Relaxed structures: HfNi4Au

In HfNi4Au, every Au atom was replaced by Li, Cd or Hg. Each began in the structure of HfNi4Au, and the atoms and the lattice relaxed within its symmetry.

HfNi4Au (F-43m), relaxed in AM05 (VASP):
{"group": "F-43m", "cell": {"a": 6.708}, "sites": [["Au", "4c", 0.25, 0.25, 0.25], ["Hf", "4a", 0, 0, 0], ["Ni", "16e", 0.1246, 0.1246, 0.6246]]}

HfNi4Au (F-43m), relaxed in TM (VASP):
{"group": "F-43m", "cell": {"a": 6.727}, "sites": [["Au", "4c", 0.25, 0.25, 0.25], ["Hf", "4a", 0, 0, 0], ["Ni", "16e", 0.1246, 0.1246, 0.6246]]}

HfNi4Au (F-43m), relaxed in r2SCAN+rVV10 (our DFT code):
{"group": "F-43m", "cell": {"a": 6.725}, "sites": [["Au", "4c", 0.25, 0.25, 0.25], ["Hf", "4a", 0, 0, 0], ["Ni", "16e", 0.1246, 0.1246, 0.6246]]}

HfNi4Au (F-43m), relaxed in HISS+SOC (our DFT code):
{"group": "F-43m", "cell": {"a": 6.726}, "sites": [["Au", "4c", 0.25, 0.25, 0.25], ["Hf", "4a", 0, 0, 0], ["Ni", "16e", 0.1246, 0.1246, 0.6246]]}

HfNi4Au (F-43m), relaxed in HSE06 (our DFT code):
{"group": "F-43m", "cell": {"a": 6.755}, "sites": [["Au", "4c", 0.25, 0.25, 0.25], ["Hf", "4a", 0, 0, 0], ["Ni", "16e", 0.1246, 0.1246, 0.6246]]}

HfNi4Li (F-43m), relaxed in PBEsol (our DFT code):
{"group": "F-43m", "cell": {"a": 6.664}, "sites": [["Hf", "4a", 0, 0, 0], ["Li", "4c", 0.25, 0.25, 0.25], ["Ni", "16e", 0.1243, 0.1243, 0.6243]]}

HfNi4Li (F-43m), relaxed in AM05 (VASP):
{"group": "F-43m", "cell": {"a": 6.656}, "sites": [["Hf", "4a", 0, 0, 0], ["Li", "4c", 0.25, 0.25, 0.25], ["Ni", "16e", 0.1244, 0.1244, 0.6244]]}

HfNi4Li (F-43m), relaxed in TM (VASP):
{"group": "F-43m", "cell": {"a": 6.67}, "sites": [["Hf", "4a", 0, 0, 0], ["Li", "4c", 0.25, 0.25, 0.25], ["Ni", "16e", 0.1243, 0.1243, 0.6243]]}

HfNi4Li (F-43m), relaxed in r2SCAN+rVV10 (our DFT code):
{"group": "F-43m", "cell": {"a": 6.664}, "sites": [["Hf", "4a", 0, 0, 0], ["Li", "4c", 0.25, 0.25, 0.25], ["Ni", "16e", 0.1242, 0.1242, 0.6242]]}

HfNi4Li (F-43m), relaxed in HISS+SOC (our DFT code):
{"group": "F-43m", "cell": {"a": 6.67}, "sites": [["Hf", "4a", 0, 0, 0], ["Li", "4c", 0.25, 0.25, 0.25], ["Ni", "16e", 0.1243, 0.1243, 0.6243]]}

HfNi4Li (F-43m), relaxed in HSE06 (our DFT code):
{"group": "F-43m", "cell": {"a": 6.692}, "sites": [["Hf", "4a", 0, 0, 0], ["Li", "4c", 0.25, 0.25, 0.25], ["Ni", "16e", 0.1243, 0.1243, 0.6243]]}

HfNi4Li (F-43m), relaxed in LDA (SIESTA):
{"group": "F-43m", "cell": {"a": 6.58}, "sites": [["Hf", "4a", 0, 0, 0], ["Li", "4c", 0.25, 0.25, 0.25], ["Ni", "16e", 0.1244, 0.1244, 0.6244]]}

HfNi4Cd (F-43m), relaxed in PBEsol (our DFT code):
{"group": "F-43m", "cell": {"a": 6.779}, "sites": [["Cd", "4c", 0.25, 0.25, 0.25], ["Hf", "4a", 0, 0, 0], ["Ni", "16e", 0.1246, 0.1246, 0.6246]]}

HfNi4Cd (F-43m), relaxed in AM05 (VASP):
{"group": "F-43m", "cell": {"a": 6.772}, "sites": [["Cd", "4c", 0.25, 0.25, 0.25], ["Hf", "4a", 0, 0, 0], ["Ni", "16e", 0.1247, 0.1247, 0.6247]]}

HfNi4Cd (F-43m), relaxed in TM (VASP):
{"group": "F-43m", "cell": {"a": 6.786}, "sites": [["Cd", "4c", 0.25, 0.25, 0.25], ["Hf", "4a", 0, 0, 0], ["Ni", "16e", 0.1247, 0.1247, 0.6247]]}

HfNi4Cd (F-43m), relaxed in r2SCAN+rVV10 (our DFT code):
{"group": "F-43m", "cell": {"a": 6.781}, "sites": [["Cd", "4c", 0.25, 0.25, 0.25], ["Hf", "4a", 0, 0, 0], ["Ni", "16e", 0.1246, 0.1246, 0.6246]]}

HfNi4Cd (F-43m), relaxed in HISS+SOC (our DFT code):
{"group": "F-43m", "cell": {"a": 6.79}, "sites": [["Cd", "4c", 0.25, 0.25, 0.25], ["Hf", "4a", 0, 0, 0], ["Ni", "16e", 0.1246, 0.1246, 0.6246]]}

HfNi4Cd (F-43m), relaxed in HSE06 (our DFT code):
{"group": "F-43m", "cell": {"a": 6.817}, "sites": [["Cd", "4c", 0.25, 0.25, 0.25], ["Hf", "4a", 0, 0, 0], ["Ni", "16e", 0.1247, 0.1247, 0.6247]]}

HfNi4Cd (F-43m), relaxed in LDA (SIESTA):
{"group": "F-43m", "cell": {"a": 6.706}, "sites": [["Cd", "4c", 0.25, 0.25, 0.25], ["Hf", "4a", 0, 0, 0], ["Ni", "16e", 0.1247, 0.1247, 0.6247]]}

HfNi4Hg (F-43m), relaxed in PBEsol (our DFT code):
{"group": "F-43m", "cell": {"a": 6.786}, "sites": [["Hf", "4a", 0, 0, 0], ["Hg", "4c", 0.25, 0.25, 0.25], ["Ni", "16e", 0.1248, 0.1248, 0.6248]]}

HfNi4Hg (F-43m), relaxed in AM05 (VASP):
{"group": "F-43m", "cell": {"a": 6.778}, "sites": [["Hf", "4a", 0, 0, 0], ["Hg", "4c", 0.25, 0.25, 0.25], ["Ni", "16e", 0.1248, 0.1248, 0.6248]]}

HfNi4Hg (F-43m), relaxed in TM (VASP):
{"group": "F-43m", "cell": {"a": 6.793}, "sites": [["Hf", "4a", 0, 0, 0], ["Hg", "4c", 0.25, 0.25, 0.25], ["Ni", "16e", 0.1248, 0.1248, 0.6248]]}

HfNi4Hg (F-43m), relaxed in r2SCAN+rVV10 (our DFT code):
{"group": "F-43m", "cell": {"a": 6.788}, "sites": [["Hf", "4a", 0, 0, 0], ["Hg", "4c", 0.25, 0.25, 0.25], ["Ni", "16e", 0.1248, 0.1248, 0.6248]]}

HfNi4Hg (F-43m), relaxed in HISS+SOC (our DFT code):
{"group": "F-43m", "cell": {"a": 6.787}, "sites": [["Hf", "4a", 0, 0, 0], ["Hg", "4c", 0.25, 0.25, 0.25], ["Ni", "16e", 0.1248, 0.1248, 0.6248]]}

HfNi4Hg (F-43m), relaxed in HSE06 (our DFT code):
{"group": "F-43m", "cell": {"a": 6.819}, "sites": [["Hf", "4a", 0, 0, 0], ["Hg", "4c", 0.25, 0.25, 0.25], ["Ni", "16e", 0.1248, 0.1248, 0.6248]]}

HfNi4Hg (F-43m), relaxed in LDA (SIESTA):
{"group": "F-43m", "cell": {"a": 6.709}, "sites": [["Hf", "4a", 0, 0, 0], ["Hg", "4c", 0.25, 0.25, 0.25], ["Ni", "16e", 0.1248, 0.1248, 0.6248]]}
